Tetragonal LaCePt8 from first principles

This crystal was built from LaAu4 (I4/mmm; itself a constructed crystal) by replacing Au by Pt, then making a 1 + 1 superlattice of La and Ce (001) planes.

r2SCAN: meta-GGA DFT (VASP), gave the structure
HSE06: hybrid DFT (our DFT code), relaxed for itself
PBEsol: plane-wave DFT (VASP), relaxed for itself

Computing times, on virtual CPUs of a shared AMD EPYC server
Method | k-points | One run
r2SCAN (VASP) | 7×5×5 | not given
PBEsol (VASP) | 7×5×5 | not given
LAK (VASP) | 7×5×5 | not given
HSE06 (our DFT code) | 7×5×5 | 2.1 min on 8 CPUs
HSE03 (our DFT code) | 7×5×5 | 2.1 min on 8 CPUs
One run is the wall time to compute the 10-atom cell from scratch, at fixed geometry with those k-points, plus any analysis of its bands, orbitals and charges, which differs between methods.

Optical values are for the mean permittivity over polarisations, from direct transitions, broadened by 0.1 eV or more, and lack excitons, local fields and phonons. They have a k-mesh of their own (10×8×8), which can leave them a few per cent off. Free electrons have Gaussian fillings of 0.2 eV here, and an assumed damping of 0.1 eV. In tests on known metals, the reflectance of orange or red light was typically 5 points off, but up to 30 in coloured ones such as copper and gold. In tests on known crystals, the index and extinction at 193 nm were typically 0.1 off, and at times 0.6. HSE06 tends to make a metal's bands too wide and its moments too large, so a GGA is often nearer to measurement. The density of states is a broadened average over interpolated bands, and can be 20% or more from the value at the Fermi level itself.

{"space_group": "P4/mmm (No. 123)", "abc_angstrom": [6.445, 6.445, 4.53], "angles": [90, 90, 90], "sites": [["Ce", "1a", 0, 0, 0], ["La", "1d", 0.5, 0.5, 0.5], ["Pt", "4n", 0.1977, 0.5, 0], ["Pt", "4m", 0, 0.2981, 0.5]]}

At 0 K, PBEsol in our DFT code finds no imaginary vibration at the zone centre, though the machine-learned potential SevenNet-l3i5 finds a vibration that is very soft or unstable.

Property | r2SCAN | HSE06 | PBEsol
Formation energy (eV/atom) | −0.605 | −0.645 | −0.498
Volume per atom (Å³) | 18.82 | 18.59 | 18.28
Reflectance at 589 nm (%) | 59.8 | n/a | 59.9
Refractive index at 589 nm | 3.58 | n/a | 3.72
Extinction coefficient at 193 nm | 2.05 | n/a | 2.06
Density of states within 0.4 eV of E_F (states/eV per atom) | 1.32 | 0.75 | 1.33

It has no band gap in r2SCAN, and the states at the Fermi level are mainly Pt d. It has none in HSE06 or HSE03 either. Local-orbital PBEsol in the program CP2K has no result, as it didn't converge within the allowed steps.